Relaxed surfaces of Ag3Zn2Au2 (R-3m)

Miller indices refer to the conventional cell with roughly a = 2.8 Å, c = 48.4 Å. A slab's termination, or an adsorbate's site, needn't be the most stable one. Unless it was free, the lattice is the bulk crystal's, which may come from another functional.

A (0001) slab (3 Ag, 2 Au and 2 Zn atoms), relaxed in r2SCAN:
7
Lattice="2.9114 0 0 -1.4557 2.5213 0 0 0 27.6896" pbc="T T F"
Au 0 0 7.214
Zn 0 1.681 9.321
Ag 1.456 0.84 11.464
Ag 0 0 13.845
Ag 0 1.681 16.226
Zn 1.456 0.84 18.368
Au 0 0 20.476

A (1 0 -1 10) slab (15 Ag, 10 Au and 10 Zn atoms), relaxed in r2SCAN:
35
Lattice="2.9114 0 0 0 17.8724 0 0 0 25.0997" pbc="T T F"
Zn 1.456 2.879 7.014
Au 0 4.992 7.048
Ag 0 0.829 7.825
Au 0 9.354 8.378
Ag 1.456 16.262 8.383
Zn 1.456 11.495 8.572
Au 1.456 6.897 8.675
Ag 0 13.74 8.768
Zn 0 4.768 9.623
Ag 1.456 2.394 9.872
Ag 0 17.684 10.458
Ag 1.456 15.073 10.939
Au 0 8.166 11.064
Au 1.456 10.649 11.169
Zn 0 12.793 11.449
Zn 1.456 6.041 11.601
Ag 0 3.71 12.062
Ag 1.456 1.186 12.55
Ag 0 16.534 13.038
Zn 1.456 14.203 13.499
Zn 0 7.45 13.651
Au 1.456 9.594 13.93
Au 0 12.078 14.036
Ag 1.456 5.17 14.161
Ag 0 2.56 14.642
Ag 1.456 17.85 15.228
Zn 0 15.476 15.476
Ag 0 6.504 16.331
Au 1.456 13.347 16.424
Zn 1.456 8.748 16.528
Ag 1.456 3.981 16.717
Au 0 10.89 16.721
Ag 0 1.542 17.275
Au 0 15.252 18.052
Zn 1.456 17.365 18.086
